Relaxed structures: Pna21 ZnSiN2(010) on Ima2 Ca2Al2O5(010)

3 cells of ZnSiN2(010) on 1 of Ca2Al2O5(010), with [100] along [001]; the film is strained by −0.3% and −4.5% in the plane and +1.9% along its normal. The learned potential PET-MAD placed the film on the substrate, for up to three pairs of terminations. DFT then relaxed up to 6 Å on each side of the interface, with the rest of the substrate held and the rest of the film rigid, and the same atoms of each slab alone.

The interface (28 Al, 28 Ca, 72 N, 70 O, 36 Si and 36 Zn atoms), relaxed in r2SCAN+rVV10:
270
Lattice="5.2142 0 0 0 14.3772 0 0 0 51.2" pbc="T T F"
O 1.18 7.242 6.757
O 1.181 14.325 6.759
O 0.648 10.782 7.104
O 2.862 2.013 7.502
O 2.862 5.177 7.495
Al 2.284 10.78 7.532
Ca 5.212 1.569 7.63
Ca 5.211 5.621 7.618
Ca 5.213 8.822 7.843
Ca 5.213 12.743 7.843
Al 2.467 0.213 7.922
Al 2.467 6.979 7.921
O 2.881 9.244 8.027
O 2.881 12.314 8.03
Al 2.478 3.597 8.156
O 0.705 3.598 8.505
O 3.99 0.144 9.023
O 3.99 7.039 9.025
O 1.393 0.234 9.331
O 1.393 6.954 9.33
O 3.278 3.597 9.749
Al 5.033 3.596 10.083
O 0.16 9.209 10.192
O 0.159 12.358 10.192
Ca 2.641 8.728 10.341
Ca 2.642 12.837 10.34
Al 0.059 7.196 10.517
Al 0.059 14.366 10.518
Ca 2.648 1.59 10.682
Ca 2.646 5.601 10.683
O 0.1 2.046 10.829
O 0.103 5.143 10.833
Al 5.027 10.783 10.889
O 3.263 10.783 11.234
O 3.935 7.336 11.803
O 3.934 14.229 11.803
O 1.328 7.34 11.919
O 1.328 14.226 11.919
O 0.645 10.783 12.473
Al 2.401 10.783 12.805
O 2.733 2.027 12.911
O 2.733 5.162 12.911
Ca 0.016 1.544 13.078
Ca 0.016 5.645 13.078
Al 2.657 0 13.206
Al 2.657 7.189 13.206
Ca 0.016 8.732 13.334
Ca 0.016 12.834 13.334
O 2.733 9.216 13.502
O 2.733 12.35 13.502
Al 2.401 3.594 13.607
O 0.645 3.594 13.939
O 1.347 0.146 14.541
O 1.347 7.043 14.541
O 3.955 0.146 14.567
O 3.955 7.043 14.567
O 3.252 3.594 15.169
Al 5.008 3.594 15.5
O 0.126 9.216 15.606
O 0.126 12.35 15.606
Ca 2.623 8.732 15.773
Ca 2.623 12.834 15.773
Al 0.05 0 15.902
Al 0.05 7.189 15.902
Ca 2.623 1.544 16.03
Ca 2.623 5.645 16.03
O 0.126 2.027 16.197
O 0.126 5.162 16.197
Al 5.008 10.783 16.303
O 3.252 10.783 16.634
O 3.955 7.335 17.237
O 3.955 14.231 17.237
O 1.347 7.335 17.262
O 1.347 14.231 17.262
O 0.645 10.783 17.864
Al 2.401 10.783 18.196
O 2.733 2.027 18.302
O 2.733 5.162 18.302
Ca 0.016 1.544 18.469
Ca 0.016 5.645 18.469
Al 2.657 0 18.597
Al 2.657 7.189 18.597
Ca 0.016 8.732 18.725
Ca 0.016 12.834 18.725
O 2.733 9.216 18.893
O 2.733 12.35 18.893
Al 2.401 3.594 18.998
O 0.645 3.594 19.33
O 1.341 6.996 19.84
O 1.363 0.206 19.925
O 3.984 0.191 19.913
O 3.915 6.95 20.157
O 3.234 3.617 20.57
Al 4.977 3.58 20.879
O 0.196 12.282 20.941
O 0.082 9.067 21.029
Al 0.062 0.241 21.242
Al 0.202 6.821 21.151
Ca 2.544 8.619 21.157
Ca 2.61 12.991 21.21
Al 5.009 10.712 21.484
Ca 2.61 1.632 21.724
O 0.193 2.109 21.657
O 0.031 5.073 21.77
O 3.26 10.76 21.79
Ca 2.749 5.201 22.244
O 3.975 0.014 22.511
O 1.135 7.133 22.633
O 1.267 14.325 22.634
O 0.713 10.689 23.06
Al 2.447 10.738 23.357
O 3.038 3.271 23.468
Ca 5.118 12.749 23.46
Ca 5.19 8.725 23.639
Ca 5.133 1.401 23.914
O 2.933 9.14 23.862
O 2.898 12.242 24.024
Ca 0.245 5.494 24.425
O 3.366 6.34 24.361
Al 2.695 7.823 25.025
O 2.765 0.986 25.082
Al 2.579 2.792 25.07
Al 2.475 13.547 25.13
O 0.867 3.352 25.315
O 0.972 7.912 25.404
O 0.756 13.298 25.445
N 3.583 3.454 26.49
N 3.648 8.283 26.533
N 3.533 13.087 26.604
Si 0.024 3.002 26.757
Si 0.049 7.745 26.787
Si 5.189 12.664 26.771
N 0.156 1.343 26.939
Zn 3.479 5.371 26.858
N 0.118 6.047 26.905
Zn 3.599 10.234 26.91
N 0.187 10.963 26.863
Zn 3.542 0.678 26.985
N 0.756 8.518 28.136
N 0.732 3.72 28.153
N 0.708 13.323 28.195
Zn 2.628 3.063 28.307
Si 0.806 5.416 28.336
Zn 2.652 7.869 28.296
Si 0.828 10.246 28.283
Zn 2.597 12.658 28.311
Si 0.803 0.652 28.354
N 2.481 5.883 28.509
N 2.499 10.665 28.517
N 2.465 1.109 28.587
N 5.099 5.875 29.745
N 5.11 10.647 29.724
N 5.086 1.083 29.776
Zn 0.024 3.059 29.942
Si 3.427 5.432 29.925
Zn 0.042 7.872 29.932
Si 3.436 10.221 29.923
Zn 0.017 12.642 29.94
Si 3.419 0.634 29.959
N 3.329 3.727 30.083
N 3.341 8.511 30.081
N 3.326 13.304 30.096
N 2.755 6.121 31.346
N 2.763 10.905 31.348
N 2.747 1.328 31.377
Zn 0.847 0.659 31.505
Si 2.663 3.035 31.521
Zn 0.849 5.464 31.501
Si 2.67 7.828 31.515
Zn 0.852 10.258 31.49
Si 2.666 12.613 31.521
N 0.993 3.482 31.693
N 0.997 8.268 31.691
N 0.993 13.05 31.695
N 3.604 3.477 32.916
N 3.604 8.269 32.916
N 3.604 13.062 32.916
Zn 3.462 0.669 33.119
Si 0.061 3.032 33.097
Zn 3.462 5.462 33.119
Si 0.061 7.825 33.097
Zn 3.462 10.254 33.119
Si 0.061 12.617 33.097
N 0.147 1.325 33.27
N 0.147 6.117 33.27
N 0.147 10.909 33.27
N 0.724 3.723 34.526
N 0.724 8.515 34.526
N 0.724 13.307 34.526
Si 0.817 0.638 34.699
Zn 2.634 3.067 34.674
Si 0.817 5.43 34.699
Zn 2.634 7.86 34.674
Si 0.817 10.223 34.699
Zn 2.634 12.652 34.674
N 2.49 1.081 34.874
N 2.49 5.874 34.874
N 2.49 10.666 34.874
N 5.098 1.082 36.103
N 5.098 5.875 36.103
N 5.098 10.667 36.103
Si 3.426 0.638 36.277
Zn 0.026 3.068 36.301
Si 3.426 5.43 36.277
Zn 0.026 7.861 36.301
Si 3.426 10.222 36.277
Zn 0.026 12.653 36.301
N 3.33 3.721 36.448
N 3.33 8.514 36.448
N 3.33 13.306 36.448
N 2.755 1.323 37.706
N 2.755 6.116 37.706
N 2.755 10.908 37.706
Zn 0.855 0.669 37.858
Si 2.668 3.032 37.877
Zn 0.855 5.461 37.858
Si 2.668 7.824 37.877
Zn 0.855 10.254 37.858
Si 2.668 12.617 37.877
N 0.997 3.476 38.057
N 0.997 8.268 38.057
N 0.997 13.061 38.057
N 3.604 3.477 39.277
N 3.604 8.269 39.277
N 3.604 13.062 39.277
Zn 3.461 0.67 39.473
Si 0.061 3.029 39.459
Zn 3.461 5.462 39.473
Si 0.061 7.822 39.459
Zn 3.461 10.255 39.473
Si 0.061 12.614 39.459
N 0.149 1.32 39.623
N 0.149 6.113 39.623
N 0.149 10.905 39.623
N 0.719 3.713 40.893
N 0.719 8.505 40.893
N 0.719 13.297 40.893
Zn 2.622 3.064 40.988
Zn 2.622 7.857 40.988
Zn 2.622 12.649 40.988
Si 0.812 0.63 41.053
Si 0.812 5.422 41.053
Si 0.812 10.214 41.053
N 2.489 1.079 41.222
N 2.489 5.871 41.222
N 2.489 10.664 41.222
N 5.094 1.078 42.454
N 5.094 5.871 42.454
N 5.094 10.663 42.454
Si 3.43 0.654 42.639
Si 3.43 5.446 42.639
Si 3.43 10.239 42.639
Zn 5.204 3.053 42.713
Zn 5.204 7.846 42.713
Zn 5.204 12.638 42.713
N 3.342 3.734 42.79
N 3.342 8.526 42.79
N 3.342 13.319 42.79
Si 2.384 2.945 43.933
Si 2.384 7.738 43.933
Si 2.384 12.53 43.933
N 2.758 1.337 44.057
N 2.758 6.13 44.057
N 2.758 10.922 44.057
Zn 0.931 0.575 44.16
Zn 0.931 5.367 44.16
Zn 0.931 10.159 44.16
N 0.92 3.482 44.45
N 0.92 8.274 44.45
N 0.92 13.066 44.45

The strained slab of Pna21 ZnSiN2(010) alone (72 N, 36 Si and 36 Zn atoms), relaxed in r2SCAN+rVV10:
144
Lattice="5.2142 0 0 0 14.3772 0 0 0 32" pbc="T T F"
N 3.512 3.458 7.033
N 3.512 8.251 7.033
N 3.512 13.043 7.033
Zn 3.521 0.559 7.315
Zn 3.521 5.351 7.315
Zn 3.521 10.143 7.315
N 0.142 1.321 7.424
N 0.142 6.113 7.424
N 0.142 10.906 7.424
Si 4.983 2.927 7.536
Si 4.983 7.72 7.536
Si 4.983 12.512 7.536
N 0.726 3.72 8.686
N 0.726 8.512 8.686
N 0.726 13.305 8.686
Si 0.82 0.639 8.838
Zn 2.593 3.041 8.776
Si 0.82 5.431 8.838
Zn 2.592 7.834 8.776
Si 0.82 10.224 8.838
Zn 2.593 12.626 8.776
N 2.486 1.066 9.027
N 2.486 5.858 9.027
N 2.486 10.651 9.027
N 5.097 1.062 10.261
N 5.097 5.855 10.261
N 5.097 10.647 10.261
Si 3.42 0.618 10.43
Si 3.42 5.41 10.43
Si 3.42 10.202 10.43
Zn 0.014 3.049 10.494
Zn 0.014 7.841 10.494
Zn 0.014 12.634 10.494
N 3.323 3.703 10.593
N 3.323 8.495 10.593
N 3.323 13.287 10.593
N 2.755 1.309 11.862
N 2.755 6.101 11.862
N 2.755 10.894 11.862
Zn 0.85 0.655 12.011
Si 2.667 3.016 12.026
Zn 0.85 5.448 12.011
Si 2.667 7.809 12.026
Zn 0.85 10.24 12.011
Si 2.667 12.601 12.026
N 0.996 3.462 12.212
N 0.996 8.255 12.212
N 0.996 13.047 12.212
N 3.602 3.461 13.428
N 3.602 8.254 13.428
N 3.602 13.046 13.428
Zn 3.459 0.653 13.631
Si 0.058 3.017 13.609
Zn 3.459 5.446 13.631
Si 0.058 7.809 13.609
Zn 3.459 10.238 13.631
Si 0.058 12.601 13.609
N 0.144 1.309 13.783
N 0.144 6.101 13.783
N 0.144 10.893 13.783
N 0.721 3.707 15.038
N 0.721 8.499 15.038
N 0.721 13.291 15.038
Si 0.815 0.622 15.211
Zn 2.631 3.051 15.187
Si 0.815 5.415 15.211
Zn 2.631 7.844 15.187
Si 0.815 10.207 15.211
Zn 2.631 12.636 15.187
N 2.488 1.065 15.386
N 2.488 5.858 15.386
N 2.488 10.65 15.386
N 5.095 1.067 16.615
N 5.095 5.859 16.615
N 5.095 10.651 16.615
Si 3.423 0.622 16.79
Zn 0.024 3.052 16.813
Si 3.423 5.414 16.79
Zn 0.024 7.845 16.813
Si 3.423 10.207 16.79
Zn 0.024 12.637 16.813
N 3.327 3.705 16.96
N 3.327 8.498 16.96
N 3.327 13.29 16.96
N 2.752 1.308 18.218
N 2.752 6.1 18.218
N 2.752 10.892 18.218
Zn 0.852 0.653 18.37
Si 2.666 3.016 18.39
Zn 0.852 5.445 18.37
Si 2.666 7.808 18.39
Zn 0.852 10.238 18.37
Si 2.666 12.601 18.39
N 0.994 3.46 18.57
N 0.994 8.252 18.57
N 0.994 13.045 18.57
N 3.602 3.461 19.789
N 3.602 8.254 19.789
N 3.602 13.046 19.789
Zn 3.459 0.654 19.985
Si 0.058 3.014 19.971
Zn 3.459 5.446 19.985
Si 0.058 7.806 19.971
Zn 3.459 10.239 19.985
Si 0.058 12.598 19.971
N 0.147 1.304 20.136
N 0.147 6.097 20.136
N 0.147 10.889 20.136
N 0.716 3.697 21.405
N 0.716 8.489 21.405
N 0.716 13.282 21.405
Zn 2.619 3.049 21.5
Zn 2.619 7.841 21.5
Zn 2.619 12.633 21.5
Si 0.809 0.614 21.565
Si 0.809 5.406 21.565
Si 0.809 10.198 21.565
N 2.486 1.063 21.734
N 2.486 5.855 21.734
N 2.486 10.648 21.734
N 5.091 1.062 22.966
N 5.091 5.855 22.966
N 5.091 10.647 22.966
Si 3.427 0.638 23.152
Zn 5.201 3.038 23.225
Si 3.427 5.43 23.152
Zn 5.201 7.83 23.225
Si 3.427 10.223 23.152
Zn 5.201 12.622 23.225
N 3.34 3.718 23.303
N 3.34 8.511 23.303
N 3.34 13.303 23.303
Si 2.381 2.929 24.446
Si 2.381 7.722 24.446
Si 2.381 12.514 24.446
N 2.755 1.321 24.57
N 2.755 6.114 24.57
N 2.755 10.906 24.57
Zn 0.928 0.559 24.672
Zn 0.928 5.351 24.672
Zn 0.928 10.143 24.672
N 0.917 3.466 24.962
N 0.917 8.258 24.962
N 0.917 13.05 24.962

The interface (28 Al, 28 Ca, 72 N, 70 O, 36 Si and 36 Zn atoms), relaxed in r2SCAN+rVV10:
270
Lattice="5.2142 0 0 0 14.3772 0 0 0 51.2" pbc="T T F"
O 1.18 7.242 6.821
O 1.181 14.325 6.822
O 0.648 10.782 7.167
O 2.862 2.013 7.566
O 2.862 5.177 7.558
Al 2.284 10.78 7.596
Ca 5.212 1.569 7.694
Ca 5.211 5.621 7.682
Ca 5.213 8.822 7.907
Ca 5.213 12.743 7.906
Al 2.467 0.213 7.986
Al 2.467 6.979 7.985
O 2.881 9.244 8.091
O 2.881 12.314 8.094
Al 2.478 3.597 8.22
O 0.705 3.598 8.568
O 3.99 0.144 9.086
O 3.99 7.039 9.088
O 1.393 0.234 9.394
O 1.393 6.954 9.394
O 3.278 3.597 9.812
Al 5.033 3.596 10.146
O 0.16 9.209 10.256
O 0.159 12.358 10.256
Ca 2.641 8.728 10.405
Ca 2.642 12.837 10.404
Al 0.059 7.196 10.581
Al 0.059 14.366 10.582
Ca 2.648 1.59 10.746
Ca 2.646 5.601 10.747
O 0.1 2.046 10.892
O 0.103 5.143 10.897
Al 5.027 10.783 10.952
O 3.263 10.783 11.297
O 3.935 7.336 11.867
O 3.934 14.229 11.866
O 1.328 7.34 11.982
O 1.328 14.226 11.983
O 0.645 10.783 12.537
Al 2.401 10.783 12.868
O 2.733 2.027 12.974
O 2.733 5.162 12.974
Ca 0.016 1.544 13.141
Ca 0.016 5.645 13.141
Al 2.657 0 13.27
Al 2.657 7.189 13.27
Ca 0.016 8.732 13.398
Ca 0.016 12.834 13.398
O 2.733 9.216 13.565
O 2.733 12.35 13.565
Al 2.401 3.594 13.671
O 0.645 3.594 14.002
O 1.347 0.146 14.604
O 3.955 0.146 14.63
O 1.347 7.043 14.604
O 3.955 7.043 14.63
O 3.252 3.594 15.232
Al 5.008 3.594 15.564
O 0.126 9.216 15.67
O 0.126 12.35 15.67
Ca 2.623 8.732 15.837
Ca 2.623 12.834 15.837
Al 0.05 0 15.965
Al 0.05 7.189 15.965
Ca 2.623 1.544 16.093
Ca 2.623 5.645 16.093
O 0.126 2.027 16.261
O 0.126 5.162 16.261
Al 5.008 10.783 16.366
O 3.252 10.783 16.698
O 1.347 7.335 17.326
O 3.955 7.335 17.3
O 1.347 14.231 17.326
O 3.955 14.231 17.3
O 0.645 10.783 17.928
Al 2.401 10.783 18.259
O 2.733 2.027 18.365
O 2.733 5.162 18.365
Ca 0.016 1.544 18.532
Ca 0.016 5.645 18.532
Al 2.657 0 18.661
Al 2.657 7.189 18.661
Ca 0.016 8.732 18.789
Ca 0.016 12.834 18.789
O 2.733 9.216 18.956
O 2.733 12.35 18.956
Al 2.401 3.594 19.062
O 0.645 3.594 19.393
O 1.324 6.977 19.882
O 1.377 0.132 20.042
O 3.961 0.13 20.003
O 3.917 7.018 20.244
O 3.258 3.687 20.595
O 0.28 9.591 20.773
Al 4.986 3.584 20.962
Al 0.186 6.855 21.24
Ca 2.469 8.828 21.217
Ca 2.62 12.804 21.212
O 0.153 12.496 21.295
Al 0.027 0.08 21.364
Ca 2.608 1.703 21.543
O 0.088 1.992 21.55
O 0.22 5.085 21.762
Al 5.086 10.84 21.836
Ca 2.714 5.603 21.916
O 3.359 10.759 22.321
O 1.211 7.481 22.46
O 3.848 14.282 22.66
O 1.217 0.204 22.907
O 3.421 3.245 23.37
O 0.748 10.579 23.367
O 3.769 6.912 23.483
Ca 5.007 1.711 23.913
Al 2.428 10.849 23.858
Al 2.577 14.165 23.892
Ca 0.037 8.556 24.127
O 2.241 12.521 24.159
Ca 5.099 12.677 24.239
Ca 0.111 5.195 24.269
O 1.058 3.168 24.896
Al 2.756 3.358 24.983
Al 2.898 6.9 25.033
O 3.293 9.919 25.026
O 1.202 7.014 25.076
O 3.348 0.602 25.197
O 3.207 5.153 25.394
N 3.728 7.746 26.418
N 3.936 12.617 26.368
N 3.678 2.997 26.533
Si 3.791 9.443 26.569
Si 3.935 14.287 26.639
N 0.364 0.443 26.729
Zn 0.384 2.418 26.717
N 0.258 9.863 26.735
Zn 0.346 7.071 26.832
Si 3.839 4.642 26.914
N 0.226 5.13 26.97
Zn 0.289 11.764 26.972
N 2.862 9.968 27.931
N 2.94 0.35 27.999
Zn 3.068 11.972 28.092
Si 1.255 14.334 28.144
N 2.846 5.196 28.175
Si 1.2 9.491 28.16
Zn 3.023 2.306 28.271
Si 1.188 4.721 28.318
Zn 3.047 7.178 28.259
N 1.203 12.627 28.423
N 1.15 3.016 28.456
N 1.149 7.805 28.454
N 0.588 0.603 29.62
N 0.576 10.215 29.607
N 0.536 5.418 29.747
Zn 3.862 9.586 29.754
Si 0.497 11.919 29.837
Zn 3.887 14.32 29.78
Si 0.471 2.299 29.852
Zn 3.865 4.738 29.878
Si 0.459 7.129 29.881
N 4.012 2.75 30.014
N 4.003 7.595 30.012
N 4.025 12.337 29.975
N 1.419 12.345 31.241
N 1.407 2.747 31.251
N 1.403 7.586 31.259
Si 3.081 2.307 31.416
Si 3.071 7.133 31.415
Zn 1.266 9.57 31.415
Si 3.099 11.909 31.395
Zn 1.269 14.333 31.419
Zn 1.271 4.735 31.465
N 3.183 0.601 31.568
N 3.159 5.425 31.599
N 3.185 10.201 31.566
N 3.748 3.012 32.838
N 3.748 7.804 32.838
N 3.748 12.597 32.838
Zn 0.444 2.357 32.987
Si 3.841 4.72 33.011
Zn 0.444 7.149 32.987
Si 3.841 9.512 33.011
Zn 0.444 11.941 32.987
Si 3.841 14.304 33.011
N 0.3 0.371 33.186
N 0.3 5.163 33.186
N 0.3 9.955 33.186
N 2.908 0.372 34.415
N 2.908 5.164 34.415
N 2.908 9.957 34.415
Zn 3.051 2.357 34.613
Si 1.236 4.719 34.59
Zn 3.051 7.15 34.613
Si 1.236 9.512 34.59
Zn 3.051 11.942 34.613
Si 1.236 14.304 34.59
N 1.14 3.01 34.76
N 1.14 7.803 34.76
N 1.14 12.595 34.76
N 0.565 0.613 36.018
N 0.565 5.405 36.018
N 0.565 10.197 36.018
Si 0.478 2.321 36.19
Zn 3.879 4.75 36.17
Si 0.478 7.114 36.19
Zn 3.879 9.543 36.17
Si 0.478 11.906 36.19
Zn 3.879 14.335 36.17
N 4.021 2.765 36.37
N 4.021 7.558 36.37
N 4.021 12.35 36.37
N 1.414 2.766 37.589
N 1.414 7.559 37.589
N 1.414 12.351 37.589
Si 3.085 2.322 37.77
Zn 1.272 4.751 37.792
Si 3.085 7.114 37.77
Zn 1.272 9.543 37.792
Si 3.085 11.906 37.77
Zn 1.272 14.336 37.792
N 3.171 0.614 37.943
N 3.171 5.406 37.943
N 3.171 10.199 37.943
N 3.748 3.012 39.199
N 3.748 7.804 39.199
N 3.748 12.597 39.199
Zn 0.437 2.355 39.333
Zn 0.437 7.147 39.333
Zn 0.437 11.94 39.333
Si 3.839 4.72 39.373
Si 3.839 9.512 39.373
Si 3.839 14.305 39.373
N 0.298 0.37 39.536
N 0.298 5.163 39.536
N 0.298 9.955 39.536
N 2.91 0.364 40.783
N 2.91 5.156 40.783
N 2.91 9.949 40.783
Zn 3.025 2.352 40.93
Si 1.232 4.715 40.937
Zn 3.025 7.144 40.93
Si 1.232 9.508 40.937
Zn 3.025 11.937 40.93
Si 1.232 14.3 40.937
N 1.121 3.005 41.103
N 1.121 7.797 41.103
N 1.121 12.59 41.103
N 0.572 0.608 42.374
N 0.572 5.4 42.374
N 0.572 10.193 42.374
Si 0.467 2.314 42.549
Si 0.467 7.106 42.549
Si 0.467 11.899 42.549
Zn 3.909 4.749 42.6
Zn 3.909 9.541 42.6
Zn 3.909 14.334 42.6
N 4.015 2.782 42.716
N 4.015 7.574 42.716
N 4.015 12.367 42.716
Si 2.934 2.118 43.852
N 1.387 2.769 43.93
Si 2.934 6.911 43.852
N 1.387 7.562 43.93
Si 2.934 11.703 43.852
N 1.387 12.354 43.93
Zn 1.478 4.67 44.046
Zn 1.478 9.462 44.046
Zn 1.478 14.255 44.046
N 3.23 0.599 44.377
N 3.23 5.392 44.377
N 3.23 10.184 44.377

The strained slab of Pna21 ZnSiN2(010) alone (72 N, 36 Si and 36 Zn atoms), relaxed in r2SCAN+rVV10:
144
Lattice="5.2142 0 0 0 14.3772 0 0 0 32" pbc="T T F"
N 3.689 2.967 7.014
N 3.689 7.759 7.014
N 3.689 12.552 7.014
Zn 0.242 2.263 7.324
Zn 0.242 7.056 7.324
Zn 0.242 11.848 7.324
N 0.308 0.356 7.455
Si 3.978 4.494 7.519
N 0.308 5.148 7.455
Si 3.978 9.286 7.519
N 0.308 9.94 7.455
Si 3.978 14.078 7.519
N 2.902 0.365 8.668
N 2.902 5.157 8.668
N 2.902 9.949 8.668
Zn 3.006 2.332 8.785
Si 1.234 4.693 8.831
Zn 3.006 7.125 8.785
Si 1.234 9.486 8.831
Zn 3.006 11.917 8.785
Si 1.234 14.278 8.831
N 1.129 2.991 9.014
N 1.129 7.783 9.014
N 1.129 12.576 9.014
N 0.582 0.594 10.281
N 0.582 5.386 10.281
N 0.582 10.178 10.281
Si 0.468 2.301 10.447
Si 0.468 7.093 10.447
Si 0.468 11.886 10.447
Zn 3.893 4.731 10.456
Zn 3.893 9.523 10.456
Zn 3.893 14.316 10.456
N 4.003 2.74 10.606
N 4.003 7.533 10.606
N 4.003 12.325 10.606
N 1.402 2.748 11.849
N 1.402 7.541 11.849
N 1.402 12.333 11.849
Si 3.076 2.307 12.014
Zn 1.267 4.732 12.05
Si 3.076 7.1 12.014
Zn 1.267 9.524 12.05
Si 3.076 11.892 12.014
Zn 1.267 14.317 12.05
N 3.17 0.601 12.194
N 3.17 5.393 12.194
N 3.17 10.185 12.194
N 3.743 2.993 13.448
N 3.743 7.786 13.448
N 3.743 12.578 13.448
Zn 0.439 2.338 13.596
Si 3.836 4.701 13.621
Zn 0.439 7.13 13.596
Si 3.836 9.493 13.621
Zn 0.439 11.923 13.596
Si 3.836 14.286 13.621
N 0.295 0.352 13.796
N 0.295 5.144 13.796
N 0.295 9.937 13.796
N 2.903 0.353 15.025
N 2.903 5.145 15.025
N 2.903 9.938 15.025
Zn 3.046 2.339 15.223
Si 1.231 4.7 15.199
Zn 3.046 7.131 15.223
Si 1.231 9.493 15.199
Zn 3.046 11.924 15.223
Si 1.231 14.285 15.199
N 1.135 2.992 15.37
N 1.135 7.784 15.37
N 1.135 12.577 15.37
N 0.56 0.594 16.628
N 0.56 5.386 16.628
N 0.56 10.179 16.628
Si 0.473 2.303 16.799
Zn 3.874 4.732 16.78
Si 0.473 7.095 16.799
Zn 3.874 9.524 16.78
Si 0.473 11.887 16.799
Zn 3.874 14.316 16.78
N 4.016 2.746 16.979
N 4.016 7.539 16.979
N 4.016 12.331 16.979
N 1.41 2.748 18.199
N 1.41 7.54 18.199
N 1.41 12.332 18.199
Si 3.08 2.303 18.379
Zn 1.267 4.732 18.401
Si 3.08 7.095 18.379
Zn 1.267 9.525 18.401
Si 3.08 11.888 18.379
Zn 1.267 14.317 18.401
N 3.166 0.595 18.553
N 3.166 5.388 18.553
N 3.166 10.18 18.553
N 3.743 2.993 19.809
N 3.743 7.786 19.809
N 3.743 12.578 19.809
Zn 0.432 2.336 19.942
Zn 0.432 7.129 19.942
Zn 0.432 11.921 19.942
Si 3.834 4.701 19.983
Si 3.834 9.494 19.983
Si 3.834 14.286 19.983
N 0.293 0.352 20.146
N 0.293 5.144 20.146
N 0.293 9.937 20.146
N 2.905 0.345 21.392
N 2.905 5.138 21.392
N 2.905 9.93 21.392
Zn 3.02 2.333 21.54
Si 1.227 4.697 21.547
Zn 3.02 7.125 21.54
Si 1.227 9.489 21.547
Zn 3.02 11.918 21.54
Si 1.227 14.282 21.547
N 1.116 2.986 21.712
N 1.116 7.779 21.712
N 1.116 12.571 21.712
N 0.567 0.589 22.983
N 0.567 5.382 22.983
N 0.567 10.174 22.983
Si 0.462 2.295 23.158
Zn 3.904 4.73 23.209
Si 0.462 7.087 23.158
Zn 3.904 9.523 23.209
Si 0.462 11.88 23.158
Zn 3.904 14.315 23.209
N 4.01 2.763 23.326
N 4.01 7.555 23.326
N 4.01 12.348 23.326
Si 2.929 2.1 24.462
N 1.383 2.751 24.54
Si 2.929 6.892 24.462
N 1.383 7.543 24.54
Si 2.929 11.685 24.462
N 1.383 12.335 24.54
Zn 1.473 4.651 24.656
Zn 1.473 9.444 24.656
Zn 1.473 14.236 24.656
N 3.225 0.581 24.987
N 3.225 5.373 24.987
N 3.225 10.165 24.987
